Relaxed structures from a DFT study of these cases:
- rutile TiO2 with 1 Ga for Ti and 1 Sb for Ti in 8 formula units; lowest arrangement found, stress-free
- anatase TiO2 with 1 Ga for Ti and 1 Sb for Ti in 8 formula units; lowest arrangement found, stress-free
- α-PbO2-type TiO2 with 1 Ga for Ti and 1 Sb for Ti in 8 formula units; lowest arrangement found, stress-free

They can include metastable forms, forms that only their symmetry keeps from distorting, and reference structures, such as a clean host or a free molecule. Many lattices were held, and may come from another functional. Learned potentials proposed many of the starting structures, and made any amorphous part.

A crystal, started in the rutile structure (GaTi6SbO16), loosely relaxed in PBEsol with the lattice free:
{"group": "Cm", "cell": {"a": 13.564, "b": 6.527, "c": 6.487, "beta": 118.53}, "sites": [["Ga", "2a", 0.3754, 0, 0.8749], ["O", "2a", 0.0004, 0, 0.6956], ["O", "2a", 0.0009, 0, 0.3068], ["O", "2a", 0.0017, 0.5, 0.8023], ["O", "2a", 0.0026, 0.5, 0.1994], ["O", "2a", 0.2481, 0, 0.5549], ["O", "2a", 0.2481, 0, 0.9421], ["O", "2a", 0.2506, 0.5, 0.0564], ["O", "2a", 0.2512, 0.5, 0.4467], ["O", "4b", 0.123, 0.1975, 0.1225], ["O", "4b", 0.1264, 0.3055, 0.6261], ["O", "4b", 0.3752, 0.3074, 0.8761], ["O", "4b", 0.3774, 0.1981, 0.3771], ["Sb", "2a", 0.2502, 0, 0.2512], ["Ti", "2a", 0.0089, 0.5, 0.4952], ["Ti", "2a", 0.1192, 0, 0.6216], ["Ti", "2a", 0.1197, 0.5, 0.1024], ["Ti", "2a", 0.2518, 0.5, 0.7447], ["Ti", "2a", 0.3704, 0.5, 0.3739], ["Ti", "2a", 0.4913, 0.5, 0.9957]]}

A crystal, started in the rutile structure (GaTi6SbO16), loosely relaxed in PBEsol with the lattice free:
{"group": "C2/m", "cell": {"a": 13.55, "b": 6.529, "c": 6.495, "beta": 118.63}, "sites": [["Ga", "2b", 0, 0.5, 0], ["O", "4i", 0.0001, 0, 0.8076], ["O", "4i", 0.0001, 0.5, 0.6937], ["O", "4i", 0.2496, 0.5, 0.5546], ["O", "4i", 0.2497, 0.5, 0.9445], ["O", "8j", 0.127, 0.3011, 0.1272], ["O", "8j", 0.1271, 0.1971, 0.6269], ["Sb", "2c", 0, 0, 0.5], ["Ti", "4i", 0.1221, 0.5, 0.6193], ["Ti", "4i", 0.1306, 0, 0.1309], ["Ti", "4i", 0.2389, 0.5, 0.2367]]}

A crystal, started in the rutile structure (GaTi6SbO16), relaxed in PBEsol with the lattice free:
{"group": "Imm2", "cell": {"a": 6.506, "b": 6.526, "c": 11.875}, "sites": [["Ga", "2b", 0, 0.5, 0.8766], ["O", "4c", 0.1926, 0, 0.3743], ["O", "4c", 0.193, 0, 0.1252], ["O", "4c", 0.1946, 0, 0.6245], ["O", "4c", 0.1949, 0, 0.8744], ["O", "4d", 0, 0.3008, 0.7507], ["O", "4d", 0, 0.3011, 0.0023], ["O", "4d", 0, 0.3029, 0.4974], ["O", "4d", 0, 0.3052, 0.2492], ["Sb", "2b", 0, 0.5, 0.6245], ["Ti", "2a", 0, 0, 0.2549], ["Ti", "2a", 0, 0, 0.4982], ["Ti", "2a", 0, 0, 0.7465], ["Ti", "2a", 0, 0, 0.9938], ["Ti", "2b", 0, 0.5, 0.1162], ["Ti", "2b", 0, 0.5, 0.3628]]}

A crystal, started in the rutile structure (GaTi6SbO16), relaxed in r2SCAN+rVV10 with the lattice free:
{"group": "Imm2", "cell": {"a": 6.488, "b": 6.506, "c": 11.9}, "sites": [["Ga", "2b", 0, 0.5, 0.8763], ["O", "4c", 0.1933, 0, 0.3743], ["O", "4c", 0.1941, 0, 0.1249], ["O", "4c", 0.1949, 0, 0.6244], ["O", "4c", 0.1952, 0, 0.8742], ["O", "4d", 0, 0.3014, 0.0014], ["O", "4d", 0, 0.3015, 0.7501], ["O", "4d", 0, 0.3033, 0.4981], ["O", "4d", 0, 0.305, 0.249], ["Sb", "2b", 0, 0.5, 0.6247], ["Ti", "2a", 0, 0, 0.2553], ["Ti", "2a", 0, 0, 0.4983], ["Ti", "2a", 0, 0, 0.7471], ["Ti", "2a", 0, 0, 0.9947], ["Ti", "2b", 0, 0.5, 0.1162], ["Ti", "2b", 0, 0.5, 0.3634]]}

A crystal, started in the rutile structure (GaTi6SbO16), relaxed in LDA with the lattice free:
{"group": "Imm2", "cell": {"a": 6.447, "b": 6.468, "c": 11.79}, "sites": [["Ga", "2b", 0, 0.5, 0.8769], ["O", "4c", 0.1931, 0, 0.125], ["O", "4c", 0.1935, 0, 0.3742], ["O", "4c", 0.1949, 0, 0.6243], ["O", "4c", 0.1956, 0, 0.8742], ["O", "4d", 0, 0.3006, 0.7509], ["O", "4d", 0, 0.3007, 0.0019], ["O", "4d", 0, 0.3027, 0.4971], ["O", "4d", 0, 0.3048, 0.2487], ["Sb", "2b", 0, 0.5, 0.6246], ["Ti", "2a", 0, 0, 0.2552], ["Ti", "2a", 0, 0, 0.4985], ["Ti", "2a", 0, 0, 0.7472], ["Ti", "2a", 0, 0, 0.9944], ["Ti", "2b", 0, 0.5, 0.1167], ["Ti", "2b", 0, 0.5, 0.3631]]}

A crystal, started in the columbite structure (1 Ga, 16 O, 1 Sb and 6 Ti atoms), loosely relaxed in PBEsol with the lattice free:
24
Lattice="-0.0024 0.0004 4.9174 4.5553 5.5224 -0.0018 -4.556 5.5229 0.0026" pbc="T T T"
O -1.256 2.162 0.396
O -1.055 4.885 0.401
O 3.512 4.902 0.375
O -1.225 7.634 0.388
Sb -0.01 0.893 1.242
Ti -2.195 3.732 1.238
Ga 2.233 3.673 1.236
Ti -0.001 6.461 1.254
O 1.217 2.155 2.095
O -3.521 4.884 2.097
O 1.005 4.917 2.076
O 1.218 7.647 2.075
O -1.252 3.422 2.845
O -1.053 6.199 2.858
O 3.475 6.168 2.891
O -1.251 8.927 2.875
Ti 0.074 4.555 3.665
Ti -2.23 7.33 3.719
Ti 2.199 7.349 3.672
Ti -0.041 9.982 3.711
O 1.22 3.427 4.507
O -3.507 6.169 4.507
O 1.029 6.186 4.529
O 1.241 8.922 4.527

A crystal, started in the columbite structure (GaTi6SbO16), loosely relaxed in PBEsol with the lattice free:
{"group": "C2", "cell": {"a": 9.114, "b": 11.061, "c": 4.917, "beta": 90.13}, "sites": [["Ga", "2a", 0, 0.4152, 0], ["O", "4c", 0.1143, 0.9386, 0.3258], ["O", "4c", 0.1144, 0.4391, 0.3348], ["O", "4c", 0.1158, 0.5577, 0.8276], ["O", "4c", 0.1166, 0.0544, 0.8363], ["O", "4c", 0.1344, 0.6876, 0.3287], ["O", "4c", 0.1353, 0.1916, 0.3285], ["O", "4c", 0.1364, 0.8043, 0.8298], ["O", "4c", 0.1378, 0.3044, 0.8273], ["Sb", "2b", 0, 0.076, 0.5], ["Ti", "2a", 0, 0.8988, 0], ["Ti", "2b", 0, 0.585, 0.5], ["Ti", "4c", 0.235, 0.3332, 0.5047], ["Ti", "4c", 0.244, 0.6625, 0.0053]]}

A crystal, started in the columbite structure (1 Ga, 16 O, 1 Sb and 6 Ti atoms), loosely relaxed in PBEsol with the lattice free:
24
Lattice="0.0033 -0.0006 4.9087 4.5512 5.5241 0.0023 -4.5632 5.5341 -0.0038" pbc="T T T"
O -1.187 2.287 0.372
O -1.015 5.037 0.362
O 3.539 5.033 0.355
O -1.241 7.826 0.361
Ti 0.103 1.143 1.176
Ti 2.32 3.838 1.18
Ti -2.265 3.993 1.203
Ga 0.011 6.607 1.212
O 1.262 2.267 2.034
O -3.507 5.077 2.032
O 1.251 7.856 2.004
O 1.09 5.008 2.063
O -1.212 3.567 2.803
O -1.026 6.329 2.845
O 3.548 6.294 2.816
O -1.212 9.098 2.819
Ti 0.109 4.73 3.649
Sb 2.275 7.555 3.643
Ti -2.169 7.463 3.677
Ti -0.056 10.284 3.655
O 1.266 3.57 4.493
O -3.483 6.333 4.491
O 1.071 6.282 4.495
O 1.249 9.102 4.509

A crystal, started in the columbite structure (GaTi6SbO16), loosely relaxed in PBEsol with the lattice free:
{"group": "C2", "cell": {"a": 9.117, "b": 11.049, "c": 4.917, "beta": 90.21}, "sites": [["Ga", "2a", 0, 0.9155, 0], ["O", "4c", 0.1141, 0.557, 0.8264], ["O", "4c", 0.1146, 0.9399, 0.335], ["O", "4c", 0.1155, 0.058, 0.8276], ["O", "4c", 0.1161, 0.4418, 0.3362], ["O", "4c", 0.135, 0.3035, 0.8273], ["O", "4c", 0.1353, 0.1884, 0.3274], ["O", "4c", 0.1368, 0.6914, 0.3291], ["O", "4c", 0.1371, 0.8049, 0.8281], ["Sb", "2a", 0, 0.4182, 0], ["Ti", "2b", 0, 0.0855, 0.5], ["Ti", "2b", 0, 0.5957, 0.5], ["Ti", "4c", 0.2376, 0.8367, 0.5093], ["Ti", "4c", 0.2414, 0.1661, 0.0008]]}

A crystal, started in the columbite structure (GaTi6SbO16), relaxed in PBEsol with the lattice free:
{"group": "C2", "cell": {"a": 9.094, "b": 11.047, "c": 4.916, "beta": 90.01}, "sites": [["Ga", "2b", 0, 0.4121, 0.5], ["O", "4c", 0.1134, 0.0574, 0.6693], ["O", "4c", 0.1136, 0.9401, 0.1698], ["O", "4c", 0.1164, 0.4395, 0.1679], ["O", "4c", 0.1179, 0.5579, 0.6647], ["O", "4c", 0.1341, 0.1894, 0.1699], ["O", "4c", 0.1349, 0.8081, 0.6732], ["O", "4c", 0.1361, 0.6927, 0.1712], ["O", "4c", 0.1394, 0.3047, 0.6712], ["Sb", "2a", 0, 0.5773, 0], ["Ti", "2a", 0, 0.0842, 0], ["Ti", "2b", 0, 0.9092, 0.5], ["Ti", "4c", 0.2405, 0.1659, 0.4997], ["Ti", "4c", 0.2473, 0.8342, 0.0076]]}

A crystal, started in the columbite structure (GaTi6SbO16), loosely relaxed in r2SCAN+rVV10 with the lattice free:
{"group": "C2", "cell": {"a": 9.076, "b": 11.034, "c": 4.917, "beta": 90.01}, "sites": [["Ga", "2b", 0, 0.412, 0.5], ["O", "4c", 0.114, 0.0571, 0.6697], ["O", "4c", 0.1141, 0.9404, 0.1699], ["O", "4c", 0.1161, 0.4402, 0.1681], ["O", "4c", 0.1174, 0.5575, 0.666], ["O", "4c", 0.1339, 0.1898, 0.1702], ["O", "4c", 0.1348, 0.8077, 0.6728], ["O", "4c", 0.1352, 0.6924, 0.1707], ["O", "4c", 0.1386, 0.3047, 0.6715], ["Sb", "2a", 0, 0.5773, 0], ["Ti", "2a", 0, 0.0843, 0], ["Ti", "2b", 0, 0.9092, 0.5], ["Ti", "4c", 0.2413, 0.1657, 0.4998], ["Ti", "4c", 0.2481, 0.8344, 0.0076]]}

A crystal, started in the columbite structure (GaTi6SbO16), loosely relaxed in LDA with the lattice free:
{"group": "C2", "cell": {"a": 9.017, "b": 10.946, "c": 4.88, "beta": 90.01}, "sites": [["Ga", "2b", 0, 0.4123, 0.5], ["O", "4c", 0.1134, 0.057, 0.6688], ["O", "4c", 0.1136, 0.9403, 0.1695], ["O", "4c", 0.1163, 0.4396, 0.1684], ["O", "4c", 0.1179, 0.5577, 0.6641], ["O", "4c", 0.1342, 0.1898, 0.169], ["O", "4c", 0.135, 0.8076, 0.6731], ["O", "4c", 0.1361, 0.6929, 0.1715], ["O", "4c", 0.1388, 0.3049, 0.6708], ["Sb", "2a", 0, 0.5775, 0], ["Ti", "2a", 0, 0.0833, 0], ["Ti", "2b", 0, 0.91, 0.5], ["Ti", "4c", 0.2408, 0.1664, 0.4992], ["Ti", "4c", 0.248, 0.8337, 0.007]]}
